Relaxed point defects in Sr7W4O19 (C2/m)

Each is one defect in a periodic cell, named by the atoms that it adds and removes. Nearby atoms may have rearranged, and its site needn't be the most stable one. Unless it was free, the lattice is the bulk crystal's, which may come from another functional.

N in place of one O atom (NO56Sr21W12, charge +1), loosely relaxed in r2SCAN:
90
Lattice="-1.4906 0 10.3359 6.8632 -8.3958 0.0035 6.8632 8.3958 0.0035" pbc="T T T"
O 6.869 -5.543 0.009
Sr 2.795 -2.71 0.904
Sr 9.682 0.032 0.893
Sr 2.643 2.866 0.852
O 9.214 2.701 1.123
O 9.371 -2.832 1.177
O 11.891 -1.443 1.31
O 11.91 1.381 1.35
O 4.906 -4.309 1.351
O 5.134 -1.509 1.377
N 3.157 0.28 1.368
O 4.415 0.983 1.415
O 5.093 4.168 1.473
W 6.151 5.592 1.838
W 6.1 -5.604 1.881
O 0.799 -1.188 1.948
W 6.173 -0.084 1.894
O 6.961 1.671 2.103
O 7.651 -6.805 2.216
O 7.714 -1.082 2.198
O 7.379 -4.085 2.251
O 7.722 4.513 2.269
W 8.863 -2.839 2.949
W 2.023 -0.009 2.914
W 8.75 2.801 2.911
O 9.622 1.266 3.365
Sr 5.188 -2.872 3.524
Sr 12.116 -0.03 3.505
Sr 5.114 2.67 3.52
O 2.973 -1.459 3.597
O 9.949 -1.542 3.635
O 9.927 3.961 3.644
O 2.971 4.158 3.561
O 5.687 -5.676 3.689
O 5.732 -0.117 3.693
O 5.832 5.803 3.653
O 3.051 1.273 3.793
O 7.597 -2.674 4.402
O 7.532 2.815 4.388
O 0.754 0.026 4.451
Sr 8.098 -5.717 4.702
Sr 8.144 5.56 4.723
Sr 8.123 -0.123 4.755
Sr 4.143 -5.642 5.694
Sr 4.112 -0.083 5.655
Sr 4.179 5.566 5.654
O 4.609 -2.792 5.92
O 11.468 0.049 5.902
O 4.626 2.888 5.919
O 6.545 -5.632 6.656
O 9.179 -4.269 6.736
O 6.544 -0.076 6.679
O 9.176 1.301 6.716
O 6.568 5.633 6.664
Sr 6.998 -2.811 6.843
O 2.327 -1.47 6.807
O 9.251 -1.415 6.822
Sr 0.134 -0.027 6.832
O 2.378 1.415 6.836
Sr 7.01 2.766 6.823
O 9.227 4.203 6.786
W 3.392 -2.82 7.434
W 10.259 -0.002 7.417
W 3.401 2.821 7.407
O 4.639 -6.86 8.113
O 4.775 -4.197 8.097
O 4.666 -1.312 8.136
O 4.787 1.42 8.063
O 4.664 4.364 8.087
O 4.797 7.048 8.111
W 6.136 -5.597 8.458
W 6.127 0.003 8.477
W 6.157 5.614 8.466
O 7.271 -4.242 8.983
O 7.271 1.345 8.986
O 0.332 1.403 9.009
O 7.225 4.206 8.96
O 0.396 -1.443 9.085
O 7.182 -1.375 9.083
O 2.877 -2.868 9.204
O 9.728 -0.005 9.186
O 2.917 2.822 9.205
Sr 2.691 0.045 9.284
Sr 9.519 -2.773 9.395
Sr 9.488 2.839 9.45
Sr 5.406 2.831 10.236
Sr 5.362 -2.839 10.309
Sr 12.15 0.04 10.273
O 5.243 0.123 10.323
O 5.341 5.554 10.32

N in place of one O atom (NO56Sr21W12, charge +3, atomic moments summing to 1.5 μB), loosely relaxed in r2SCAN:
90
Lattice="-1.4906 0 10.3359 6.8632 -8.3958 0.0035 6.8632 8.3958 0.0035" pbc="T T T"
O 6.889 -5.53 0.036
Sr 9.712 0.065 0.837
Sr 2.605 3.029 0.805
Sr 2.746 -2.803 0.88
O 9.235 2.728 1.118
O 9.371 -2.821 1.202
O 11.892 -1.45 1.316
N 3.24 0.304 1.318
O 4.295 1.028 1.343
O 11.934 1.386 1.328
O 4.917 -4.296 1.394
O 5.141 -1.48 1.412
O 5.075 4.157 1.484
W 6.134 5.576 1.848
W 6.1 -5.585 1.854
W 6.285 -0.121 1.889
O 0.826 -1.211 1.959
O 6.961 1.664 2.079
O 7.736 -6.93 2.161
O 7.778 -1.062 2.207
O 7.45 -4.174 2.272
O 7.701 4.479 2.284
W 8.762 2.799 2.902
W 8.9 -2.849 2.98
W 1.791 -0.007 3.115
O 9.628 1.252 3.339
Sr 5.155 -2.855 3.534
Sr 11.964 -0.024 3.487
Sr 5.137 2.668 3.541
O 2.927 -1.4 3.552
O 9.943 3.955 3.636
O 3.02 4.166 3.588
O 5.754 -5.771 3.669
O 9.949 -1.544 3.682
O 5.713 -0.052 3.654
O 5.839 5.81 3.658
O 2.969 1.253 3.783
O 7.587 -2.694 4.377
O 7.551 2.793 4.39
O 0.636 -0.056 4.5
Sr 8.098 -5.584 4.736
Sr 8.14 5.477 4.741
Sr 8.145 -0.097 4.78
Sr 4.156 -5.652 5.681
Sr 4.151 -0.061 5.664
Sr 4.209 5.574 5.677
O 4.608 -2.797 5.912
O 11.457 0.069 5.903
O 4.624 2.878 5.918
O 6.558 -5.643 6.661
O 9.18 -4.252 6.74
O 6.571 -0.076 6.68
O 6.588 5.63 6.681
O 2.343 -1.458 6.805
O 9.25 -1.408 6.831
O 9.185 1.323 6.754
O 2.37 1.428 6.811
Sr 7.005 2.772 6.831
O 9.224 4.198 6.78
Sr 6.996 -2.787 6.855
Sr 0.062 -0.029 6.905
W 3.395 -2.833 7.419
W 10.259 -0.001 7.422
W 3.395 2.833 7.403
O 4.77 1.387 8.039
O 4.674 -6.877 8.128
O 4.765 -4.222 8.097
O 4.696 -1.331 8.116
O 4.68 4.357 8.089
O 4.809 7.046 8.103
W 6.145 -5.6 8.451
W 6.127 0.01 8.461
W 6.166 5.609 8.478
O 7.259 -4.219 8.974
O 7.247 1.355 9.003
O 7.244 4.213 8.975
O 0.402 -1.437 9.106
O 7.167 -1.35 9.124
Sr 2.716 0.009 9.092
O 0.353 1.424 9.053
O 2.893 -2.855 9.196
O 9.742 -0.007 9.193
O 2.925 2.81 9.198
Sr 9.544 -2.737 9.371
Sr 9.493 2.82 9.391
Sr 5.402 2.84 10.224
Sr 5.345 -2.837 10.27
Sr 12.154 0.028 10.289
O 5.171 0.131 10.324
O 5.349 5.549 10.335

N in place of one O atom (NO56Sr21W12, atomic moments summing to 0.7 μB), loosely relaxed in r2SCAN:
90
Lattice="-1.4906 0 10.3359 6.8632 -8.3958 0.0035 6.8632 8.3958 0.0035" pbc="T T T"
N 6.86 -5.6 0.006
Sr 6.885 -2.773 0.032
O 6.862 0.014 0.015
Sr 6.864 2.797 0.009
O 6.871 5.578 0.007
Sr 2.716 -2.807 0.907
Sr 9.574 -0.017 0.934
Sr 2.749 2.823 0.94
O 9.344 -2.827 1.152
O 2.528 -0.032 1.156
O 9.359 2.795 1.161
O 4.997 -4.245 1.282
O 11.856 -1.434 1.332
O 4.988 4.218 1.347
O 4.997 -1.379 1.357
O 4.988 1.37 1.35
O 11.79 1.398 1.42
W 6.058 -5.629 1.871
W 6.094 -0.001 1.888
W 6.093 5.589 1.872
O 7.525 -6.935 2.149
O 7.524 -1.334 2.23
O 7.513 4.247 2.239
O 7.523 6.94 2.226
O 7.47 -4.216 2.325
O 7.509 1.356 2.253
W 8.823 -2.817 2.932
W 1.988 -0.011 2.915
W 8.839 2.799 2.934
Sr 5.253 -2.816 3.51
Sr 12.067 -0.028 3.515
Sr 5.235 2.8 3.508
O 3.03 -4.233 3.564
O 3.027 -1.35 3.598
O 9.879 -1.446 3.562
O 3.009 1.368 3.553
O 9.875 1.448 3.602
O 3.023 4.24 3.587
O 5.699 -5.626 3.711
O 5.683 -0.003 3.698
O 5.689 5.604 3.683
O 0.735 0.031 4.405
O 7.612 2.823 4.447
O 7.623 -2.733 4.465
Sr 8.092 -5.592 4.689
Sr 8.113 -0.012 4.696
Sr 8.104 5.589 4.682
Sr 4.145 -5.603 5.666
Sr 4.132 0.007 5.672
Sr 4.123 5.61 5.659
O 4.638 -2.833 5.947
O 11.476 -0.078 5.893
O 4.623 2.768 5.909
O 6.539 -5.57 6.645
O 6.547 -0.01 6.672
O 6.552 5.601 6.657
O 9.227 -4.247 6.76
Sr 7.033 -2.775 6.843
O 2.348 -1.447 6.756
O 9.218 -1.355 6.796
Sr 0.119 0.02 6.84
O 2.343 1.433 6.789
O 9.217 1.357 6.77
Sr 7.001 2.796 6.848
O 9.225 4.231 6.799
W 3.385 -2.789 7.436
W 10.276 0.014 7.425
W 3.398 2.796 7.424
O 4.773 -6.991 8.026
O 4.718 -1.351 8.132
O 4.72 1.342 8.119
O 4.734 4.232 8.103
O 4.706 6.92 8.13
O 4.705 -4.27 8.204
W 6.177 -5.568 8.485
W 6.144 0.004 8.483
W 6.143 5.596 8.467
O 7.306 -4.197 8.94
O 0.374 -1.419 8.993
O 7.246 -1.367 9.027
O 7.247 1.378 9.006
O 7.251 4.227 9.004
O 0.377 1.446 9.075
O 2.844 -2.771 9.195
O 9.756 0.028 9.206
O 2.876 2.801 9.195
Sr 9.526 -2.786 9.426
Sr 2.657 0.005 9.445
Sr 9.485 2.77 9.416
Sr 5.352 8.369 10.323

N in place of one O atom (NO56Sr21W12, charge +2, atomic moments summing to 0.7 μB), loosely relaxed in r2SCAN:
90
Lattice="-1.4906 0 10.3359 6.8632 -8.3958 0.0035 6.8632 8.3958 0.0035" pbc="T T T"
O 6.878 5.539 0.015
Sr 2.642 -2.972 0.827
Sr 9.689 -0.036 0.866
Sr 2.764 2.735 0.874
O 9.216 -2.701 1.12
O 9.375 2.812 1.182
O 11.935 -1.371 1.348
N 3.176 -0.233 1.318
O 11.896 1.448 1.309
O 4.33 -0.975 1.436
O 5.127 1.513 1.394
O 4.913 4.32 1.359
O 5.087 -4.164 1.481
W 6.146 -5.584 1.843
W 6.193 0.099 1.895
W 6.112 5.603 1.858
O 0.814 1.182 1.972
O 6.944 -1.663 2.093
O 7.718 1.066 2.198
O 7.405 4.102 2.241
O 7.73 6.839 2.168
O 7.719 -4.503 2.279
W 8.755 -2.797 2.905
W 8.872 2.838 2.953
W 1.9 -0.005 3.057
O 9.624 -1.258 3.357
Sr 5.111 -2.659 3.526
Sr 12.017 0.033 3.496
Sr 5.187 2.882 3.525
O 2.986 -4.161 3.551
O 9.937 -3.954 3.637
O 2.949 1.414 3.568
O 5.84 -5.816 3.656
O 5.72 0.113 3.689
O 9.94 1.538 3.652
O 5.736 5.712 3.673
O 3.017 -1.263 3.813
O 7.538 -2.804 4.385
O 7.595 2.694 4.395
O 0.669 -0.058 4.46
Sr 8.14 -5.49 4.733
Sr 8.1 5.633 4.729
Sr 8.125 0.116 4.765
Sr 4.187 -5.566 5.662
Sr 4.153 0.07 5.691
Sr 4.156 5.645 5.689
O 4.62 -2.885 5.922
O 11.466 -0.052 5.906
O 4.61 2.801 5.909
O 6.572 -5.624 6.664
O 9.184 -1.314 6.731
O 6.56 0.064 6.684
O 9.181 4.26 6.746
O 6.553 5.626 6.659
O 9.226 -4.196 6.781
Sr 7.005 -2.76 6.827
O 2.371 -1.419 6.828
O 9.248 1.411 6.828
O 2.33 1.474 6.77
Sr 0.106 0.023 6.871
Sr 6.991 2.799 6.853
W 3.395 -2.821 7.412
W 10.259 0 7.418
W 3.39 2.823 7.419
O 4.792 -7.037 8.109
O 4.671 -4.36 8.096
O 4.783 -1.413 8.055
O 4.675 1.313 8.111
O 4.763 4.208 8.099
O 4.665 6.872 8.116
W 6.159 -5.607 8.463
W 6.127 -0.007 8.478
W 6.141 5.594 8.456
O 7.236 -4.21 8.966
O 0.346 -1.42 9.031
O 7.262 -1.349 9
O 7.264 4.226 8.982
O 0.394 1.437 9.071
O 7.175 1.367 9.097
O 2.922 -2.818 9.209
Sr 2.699 -0.029 9.248
O 9.736 -0.003 9.19
O 2.879 2.843 9.191
Sr 9.492 -2.829 9.422
Sr 9.536 2.747 9.37
Sr 5.405 -2.835 10.233
O 5.361 -5.56 10.336
O 5.21 -0.113 10.32
Sr 12.165 -0.029 10.281
Sr 5.347 2.836 10.288

N in place of one O atom (NO113Sr42W24, charge -1), relaxed in r2SCAN:
180
Lattice="-13.7263 0 -0.0069 -5.3726 8.3958 -10.3393 -5.3726 -8.3958 -10.3393" pbc="T T T"
Sr -14.866 0.001 -19.764
N -21.935 -0.001 -19.562
W -18.356 0.001 -18.821
O -16.916 -1.338 -18.462
O -16.917 1.34 -18.463
O -10.128 -1.46 -18.405
O -10.124 1.467 -18.407
W -22.433 0 -17.855
Sr -19.263 -2.787 -17.184
Sr -12.305 0 -17.166
Sr -19.263 2.788 -17.184
O -14.57 -1.451 -17.097
O -21.422 -1.384 -17.114
O -21.42 1.384 -17.114
O -14.57 1.452 -17.098
O -11.943 -2.847 -16.999
O -18.758 0.001 -17.011
O -11.942 2.848 -16.999
O -16.859 -2.795 -16.257
O -16.859 2.796 -16.257
O -10.025 0.003 -16.182
Sr -9.504 -2.717 -16.015
Sr -16.355 0 -16.004
Sr -9.504 2.716 -16.014
Sr -20.395 0.001 -15.081
Sr -13.479 -2.795 -15.021
Sr -13.479 2.796 -15.021
O -19.848 -2.801 -14.768
O -13 0 -14.763
O -19.848 2.802 -14.768
O -11.067 -2.797 -14.019
O -17.938 0 -14.035
O -11.066 2.797 -14.019
O -15.255 -4.242 -13.922
O -8.398 -4.152 -13.913
O -15.266 -1.356 -13.913
O -8.395 -1.437 -13.89
Sr -10.598 0.001 -13.853
O -15.266 1.356 -13.913
O -8.394 1.438 -13.889
O -15.255 4.243 -13.922
O -8.398 4.153 -13.912
Sr -17.468 -2.795 -13.846
Sr -17.468 2.796 -13.846
W -14.208 -5.598 -13.267
W -7.352 -2.799 -13.254
W -14.221 0 -13.258
W -7.352 2.8 -13.254
W -14.208 5.598 -13.267
O -19.762 -4.249 -12.561
O -12.894 -4.147 -12.565
O -12.9 -1.454 -12.56
O -19.755 -1.352 -12.562
O -19.754 1.353 -12.562
O -12.9 1.454 -12.56
O -12.894 4.148 -12.565
O -19.762 4.25 -12.559
W -18.326 -5.593 -12.217
W -11.468 -2.795 -12.209
W -18.337 0.001 -12.224
W -11.468 2.796 -12.209
W -18.326 5.594 -12.217
O -17.22 -6.97 -11.735
O -10.35 -7.019 -11.692
O -17.225 -4.218 -11.691
O -10.367 -4.172 -11.679
O -17.229 -1.371 -11.687
O -10.368 -1.427 -11.669
O -17.229 1.371 -11.687
O -10.368 1.427 -11.669
O -17.225 4.219 -11.691
O -10.367 4.172 -11.679
O -17.218 6.971 -11.737
O -10.351 7.019 -11.692
O -14.748 -5.603 -11.501
O -7.888 -2.8 -11.486
O -14.75 0 -11.488
O -7.889 2.801 -11.485
O -14.747 5.604 -11.501
Sr -8.091 0.001 -11.261
Sr -8.078 -5.595 -11.246
Sr -14.965 -2.808 -11.245
Sr -14.965 2.809 -11.245
Sr -8.078 5.596 -11.246
O -19.077 -5.616 -10.35
Sr -12.225 -5.599 -10.346
Sr -19.095 -2.803 -10.343
O -12.239 -2.805 -10.342
Sr -12.239 0.001 -10.344
O -5.375 0.001 -10.343
Sr -19.095 2.804 -10.343
O -12.239 2.806 -10.342
O -19.075 5.62 -10.349
Sr -12.225 5.6 -10.346
Sr -16.371 -5.642 -9.418
Sr -9.508 -2.804 -9.434
Sr -16.391 0.001 -9.437
Sr -9.508 2.805 -9.434
Sr -16.371 5.643 -9.418
O -9.715 -5.584 -9.192
O -16.585 -2.787 -9.193
O -9.723 0.001 -9.192
O -16.585 2.789 -9.193
O -9.715 5.585 -9.192
O -14.062 -7.013 -9.018
O -7.248 -6.966 -9.008
O -14.111 -4.174 -9.006
O -7.229 -4.222 -9.028
O -14.104 -1.426 -9.009
O -7.248 -1.372 -9.007
O -14.104 1.428 -9.009
O -7.248 1.374 -9.007
O -14.111 4.175 -9.006
O -7.228 4.223 -9.029
O -14.061 7.014 -9.018
O -7.249 6.967 -9.009
W -6.137 -5.604 -8.464
W -13.005 -2.804 -8.476
W -6.143 0.001 -8.476
W -13.005 2.805 -8.476
W -6.137 5.606 -8.464
O -4.715 -4.24 -8.123
O -11.58 -4.147 -8.12
O -11.578 -1.452 -8.123
O -4.719 -1.344 -8.121
O -4.72 1.347 -8.122
O -11.578 1.453 -8.123
O -11.58 4.148 -8.12
O -4.712 4.245 -8.123
W -10.25 -5.6 -7.423
W -17.124 -2.806 -7.426
W -10.259 0.001 -7.427
W -17.124 2.808 -7.425
W -10.25 5.601 -7.423
Sr -7.004 -2.808 -6.852
Sr -13.881 0.001 -6.854
Sr -7.004 2.81 -6.852
O -16.079 -4.151 -6.759
O -9.217 -4.233 -6.767
O -16.079 -1.442 -6.774
O -9.214 -1.354 -6.767
O -16.08 1.443 -6.774
O -9.214 1.355 -6.767
O -16.078 4.151 -6.758
O -9.218 4.234 -6.768
O -13.409 -2.796 -6.664
O -6.548 0.001 -6.663
O -13.409 2.797 -6.664
O -4.631 -2.779 -5.916
O -11.494 0.001 -5.92
O -4.631 2.782 -5.916
Sr -10.996 -2.801 -5.666
Sr -4.13 0 -5.67
Sr -10.996 2.801 -5.666
Sr -14.976 -2.802 -4.689
Sr -8.097 0.001 -4.688
Sr -14.975 2.804 -4.689
O -7.605 -2.803 -4.435
O -14.473 0 -4.445
O -7.605 2.803 -4.435
O -12.566 -2.821 -3.699
O -5.686 0 -3.691
O -12.566 2.821 -3.699
O -9.879 -1.443 -3.591
O -3.022 -1.353 -3.585
O -9.879 1.443 -3.591
O -3.022 1.354 -3.585
Sr -5.218 -2.81 -3.511
Sr -12.097 0.001 -3.516
Sr -5.218 2.81 -3.511
W -1.975 0.001 -2.924
O -14.386 -1.453 -2.241
O -7.51 -1.349 -2.233
O -7.51 1.349 -2.233
O -14.386 1.455 -2.241
W -6.08 0 -1.875
O -2.512 0 -1.159
Sr -9.585 0.001 -0.942
Sr -13.703 0.001 -0.008
O -6.831 0 -0.01

Na in place of one Sr atom (NaO57Sr20W12, charge +1), loosely relaxed in r2SCAN:
90
Lattice="-1.4906 0 10.3359 6.8632 -8.3958 0.0035 6.8632 8.3958 0.0035" pbc="T T T"
O 6.85 -0.061 0.01
Sr 13.681 -0.04 0.037
Sr 6.882 2.8 0.073
Sr 2.788 -2.857 0.936
Sr 9.593 -0.004 0.937
Sr 2.748 2.799 0.96
O 2.436 0.127 1.061
O 5.175 -4.236 1.162
O 9.347 -2.724 1.167
O 9.359 2.828 1.168
O 4.925 -1.333 1.347
O 11.819 1.487 1.272
O 11.916 -1.376 1.386
O 5.065 1.429 1.402
O 4.916 4.277 1.405
W 6.175 -5.642 1.828
W 6.08 -0.012 1.875
W 6.093 5.59 1.897
O 7.662 6.773 2.118
O 7.668 -4.405 2.227
O 7.645 1.191 2.228
O 7.384 4.103 2.246
O 7.335 -7.144 2.298
O 7.374 -1.506 2.283
W 8.838 -2.785 2.942
W 1.984 -0.019 2.872
W 8.809 2.802 2.931
O 2.955 1.418 3.43
O 2.953 -4.178 3.518
Sr 5.276 -2.818 3.471
O 9.835 -1.373 3.547
O 3.096 -1.319 3.514
Sr 12.122 0.062 3.532
Sr 5.168 2.801 3.537
O 5.683 -5.517 3.606
O 9.918 1.521 3.639
O 3.071 4.319 3.644
O 5.685 0.045 3.695
O 5.723 5.689 3.701
O 0.823 -0.12 4.401
O 7.579 2.725 4.448
O 7.629 -2.883 4.457
Sr 8.139 -5.581 4.721
Sr 8.075 0.074 4.657
Sr 8.108 5.717 4.715
Sr 4.101 -5.475 5.561
Sr 4.12 0.007 5.633
Sr 4.108 5.753 5.636
O 4.623 -2.883 5.909
O 11.518 -0.055 5.934
O 4.014 2.461 5.854
O 6.452 -5.275 6.57
O 9.15 -1.173 6.68
Na 0.09 -0.114 6.731
O 6.53 0.141 6.66
O 9.186 4.328 6.726
O 6.511 5.489 6.667
Sr 7.04 -2.718 6.845
O 2.412 -1.352 6.8
O 9.389 1.52 6.94
Sr 7.121 2.866 6.874
O 9.352 -4.015 7.085
O 1.844 1.646 7.211
W 3.391 -2.747 7.404
W 10.316 0.018 7.407
W 3.447 2.925 7.606
O 4.975 3.869 8.035
O 4.54 6.667 8.049
O 5.041 -7.155 8.143
O 4.9 -1.53 8.058
O 4.495 1.135 8.114
O 4.562 -4.454 8.203
W 6.071 -5.546 8.346
O 0.814 1.483 8.268
W 6.107 0.028 8.465
W 6.166 5.651 8.483
O 7.186 -4.224 8.99
O 0.283 -1.326 8.952
O 7.303 -1.271 9.001
O 7.132 1.46 8.998
O 7.319 4.329 9.061
O 2.89 -2.698 9.171
O 9.826 0.015 9.198
O 2.876 2.814 9.344
Sr 2.585 -0.051 9.387
Sr 9.462 -2.734 9.505
Sr 9.462 2.743 9.469
O 5.679 -5.861 10.322
Sr 5.426 -2.756 10.334
O 5.262 5.485 10.256

Na in place of one Sr atom (NaO57Sr20W12, charge +3), loosely relaxed in r2SCAN:
90
Lattice="-1.4906 0 10.3359 6.8632 -8.3958 0.0035 6.8632 8.3958 0.0035" pbc="T T T"
Sr 0.022 -0.003 0.005
O 6.863 0.013 0.007
O 7.074 5.731 0.01
Sr 6.965 -2.678 0.114
Sr 6.901 2.751 0.101
Sr 9.634 -0.012 0.975
Sr 2.738 2.864 1.021
O 5.131 -4.232 1.072
Sr 2.708 -2.807 1.074
O 2.434 0.116 1.134
O 9.39 -2.724 1.16
O 9.366 2.812 1.155
O 5.053 4.308 1.159
O 11.914 -1.372 1.33
O 11.878 1.472 1.284
O 5.027 -1.332 1.385
O 5.069 1.434 1.431
W 6.137 -5.589 1.839
W 6.126 5.642 1.848
W 6.133 0.029 1.968
O 7.556 -4.23 2.187
O 7.62 1.274 2.23
O 7.444 4.159 2.242
O 7.451 -6.928 2.333
O 7.513 -1.356 2.273
O 7.593 6.868 2.27
W 8.861 -2.77 2.935
W 2.002 0.042 2.949
W 8.842 2.819 2.926
O 2.982 -4.163 3.528
Sr 5.261 -2.791 3.475
Sr 12.125 0.037 3.505
Sr 5.241 2.901 3.525
O 5.623 -5.439 3.598
O 9.902 -1.412 3.585
O 3.082 -1.299 3.557
O 3.022 1.428 3.567
O 9.936 1.497 3.586
O 3.036 4.253 3.556
O 5.651 5.592 3.633
O 5.738 0.05 3.752
O 7.64 -2.806 4.434
O 0.766 -0.015 4.387
O 7.642 2.731 4.442
Sr 8.022 -5.548 4.672
Sr 8.155 0.039 4.705
Sr 8.011 5.692 4.66
Sr 4.045 -5.538 5.531
Sr 4.125 0.184 5.589
Sr 4.088 5.6 5.589
O 4.638 -2.868 5.937
O 11.532 0.037 5.925
O 4.577 2.84 6.009
O 2.373 -1.366 6.483
Na 0.098 0.182 6.55
O 2.19 1.512 6.619
O 6.356 -5.286 6.679
O 6.481 -0.069 6.684
O 6.431 5.318 6.666
Sr 7.1 -2.707 6.819
O 9.282 -1.304 6.787
Sr 7.068 2.771 6.8
O 9.204 4.328 6.793
O 9.219 -4.168 6.859
O 9.347 1.435 6.877
W 3.352 -2.621 7.237
W 10.364 0.014 7.409
W 3.232 2.727 7.407
O 4.596 1.247 8.087
O 4.827 6.89 8.126
O 5.036 -7.024 8.169
O 4.622 -1.502 8.219
W 5.825 -5.33 8.448
O 4.398 -4.229 8.429
O 4.582 4.158 8.367
W 5.936 5.356 8.434
W 6.11 0.022 8.504
O 0.673 -0.429 8.588
O 7.161 -4.19 8.981
O 0.798 -1.718 9.047
O 7.224 -1.35 9.002
O 7.205 1.385 8.962
O 7.208 4.156 9.004
O 2.35 -2.343 9.06
O 2.623 2.617 9.148
O 9.854 0.036 9.194
Sr 9.422 -2.757 9.455
Sr 9.346 2.711 9.49
Sr 2.833 0.108 9.636
O 5.713 -5.818 10.326

Na in place of one Sr atom (NaO57Sr20W12, charge +2, atomic moments summing to 0.9 μB), loosely relaxed in r2SCAN:
90
Lattice="-1.4906 0 10.3359 6.8632 -8.3958 0.0035 6.8632 8.3958 0.0035" pbc="T T T"
Sr 6.897 -2.685 0.045
O 6.996 5.707 0.024
Sr 13.644 -0.007 0.066
Sr 6.881 2.753 0.078
Sr 9.611 0.008 0.93
Sr 2.737 -2.799 0.952
Sr 2.76 2.832 1.009
O 5.15 -4.248 1.099
O 9.377 -2.709 1.142
O 2.44 0.106 1.139
O 9.366 2.838 1.146
O 5.022 4.3 1.199
O 11.882 1.475 1.287
O 11.896 -1.379 1.378
O 4.995 -1.333 1.387
O 5.057 1.426 1.405
W 6.158 -5.596 1.858
W 6.122 0.024 1.938
W 6.12 5.625 1.873
O 7.58 -4.261 2.163
O 7.624 1.259 2.219
O 7.417 4.129 2.245
O 7.48 -1.389 2.264
O 7.611 6.835 2.255
O 7.448 -6.957 2.352
W 8.849 -2.771 2.912
W 2.009 0.019 2.948
W 8.84 2.831 2.918
O 2.978 -4.155 3.515
Sr 5.236 -2.789 3.504
Sr 12.098 0.037 3.523
Sr 5.24 2.869 3.535
O 3.039 4.257 3.535
O 5.643 -5.446 3.614
O 9.882 -1.413 3.577
O 3.088 -1.309 3.583
O 3.023 1.404 3.576
O 9.94 1.512 3.582
O 5.727 0.052 3.733
O 5.671 5.595 3.668
O 7.636 -2.84 4.427
O 0.764 -0.053 4.381
O 7.645 2.731 4.443
Sr 8.064 -5.555 4.672
Sr 8.148 0.064 4.682
Sr 8.053 5.703 4.703
Sr 4.065 -5.503 5.563
Sr 4.136 0.079 5.641
Sr 4.063 5.609 5.589
O 11.505 0.018 5.935
O 4.634 -2.906 5.971
O 4.586 2.858 5.992
Na 0.089 0.196 6.488
O 2.233 1.486 6.613
O 6.468 -5.455 6.685
O 2.323 -1.362 6.658
O 6.571 0.08 6.664
O 6.422 5.391 6.671
Sr 7.056 -2.727 6.814
O 9.241 -1.288 6.77
Sr 7.056 2.793 6.817
O 9.186 4.308 6.765
O 9.228 -4.182 6.864
O 9.333 1.461 6.877
W 3.306 -2.67 7.366
W 10.321 0.027 7.413
W 3.262 2.714 7.406
O 4.769 -1.382 8.051
O 4.616 1.295 8.096
O 4.752 6.898 8.139
O 4.958 -7.044 8.187
O 4.525 -4.32 8.323
O 4.622 4.164 8.346
W 5.909 -5.425 8.447
W 5.925 5.432 8.434
W 6.134 0.027 8.465
O 0.454 -0.138 8.631
O 7.19 -4.211 8.981
O 7.265 -1.319 8.987
O 7.185 1.438 9.002
O 7.265 4.317 9.025
O 2.815 -2.631 9.133
O 0.503 -1.405 9.083
O 2.635 2.597 9.145
O 9.797 0.027 9.198
Sr 9.417 -2.777 9.451
Sr 9.367 2.778 9.471
Sr 2.813 0.003 9.551
O 5.759 -5.878 10.331
O 5.355 -0.013 10.332

Na in place of one Sr atom (NaO57Sr20W12, atomic moments summing to 0.9 μB), loosely relaxed in r2SCAN:
90
Lattice="-1.4906 0 10.3359 6.8632 -8.3958 0.0035 6.8632 8.3958 0.0035" pbc="T T T"
O 6.892 5.506 0.026
Sr 2.7 -2.799 0.855
Sr 9.639 -0.037 0.897
Sr 2.741 2.723 0.889
O 9.292 -2.731 1.138
O 2.706 -0.098 1.182
O 9.35 2.838 1.158
O 11.935 -1.359 1.35
O 11.789 1.488 1.326
O 4.919 4.314 1.343
O 5.1 -4.173 1.422
O 4.754 -1.216 1.355
O 5.09 1.462 1.374
W 6.127 -5.632 1.825
W 6.129 0.038 1.887
W 6.105 5.63 1.852
O 7.502 -7.214 2.046
O 7.179 -1.618 2.186
O 7.685 1.111 2.213
O 7.706 -4.485 2.261
O 7.35 4.046 2.273
O 7.704 6.743 2.272
W 8.786 -2.809 2.914
W 8.836 2.836 2.928
W 1.919 -0.001 2.976
O 9.712 -1.316 3.433
O 2.965 -4.153 3.523
Sr 5.182 -2.716 3.496
Sr 12.055 0.045 3.488
O 2.933 1.432 3.503
Sr 5.22 2.886 3.503
O 9.932 1.541 3.632
O 3.076 4.38 3.647
O 5.802 -5.746 3.658
O 3.046 -1.247 3.72
O 5.707 0.079 3.691
O 5.697 5.681 3.676
O 7.575 -2.862 4.422
O 0.711 -0.021 4.436
O 7.611 2.695 4.437
Sr 8.128 -5.509 4.722
Sr 8.13 0.117 4.737
Sr 8.088 5.658 4.703
Sr 4.165 -5.547 5.645
Sr 4.14 0.098 5.673
Sr 4.141 5.692 5.671
O 4.639 -2.902 5.902
O 11.494 -0.078 5.91
O 4.62 2.729 5.899
O 6.55 -5.578 6.663
O 9.171 -1.264 6.713
O 6.55 0.071 6.671
O 2.316 1.521 6.732
O 9.165 4.31 6.701
O 6.539 5.666 6.664
O 9.277 -4.164 6.824
Sr 7.015 -2.764 6.845
O 2.427 -1.384 6.824
Sr 0.133 0.041 6.872
O 9.299 1.441 6.851
Sr 6.997 2.847 6.86
W 3.417 -2.818 7.403
W 3.414 2.823 7.429
W 10.278 0.007 7.451
O 4.873 -7.12 8.111
O 4.587 -4.427 8.097
O 4.872 -1.509 8.07
O 4.598 1.198 8.12
O 4.87 4.079 8.086
O 4.566 6.749 8.116
W 6.145 -5.639 8.476
W 6.134 -0.004 8.476
W 6.135 5.63 8.482
O 7.167 -4.178 8.973
O 0.328 -1.376 8.987
O 7.306 -1.315 9.011
O 7.167 1.415 9.025
O 0.483 1.498 9.025
O 7.303 4.285 8.996
O 2.91 -2.777 9.187
O 9.716 0.026 9.191
O 2.892 2.856 9.199
Sr 9.49 -2.822 9.45
Sr 2.674 -0.056 9.366
Sr 9.495 2.765 9.415
O 5.369 -5.597 10.336
Sr 5.384 -2.824 10.29
O 5.317 -0.09 10.331
Na 12.068 0.034 10.301
Sr 5.376 2.835 10.325
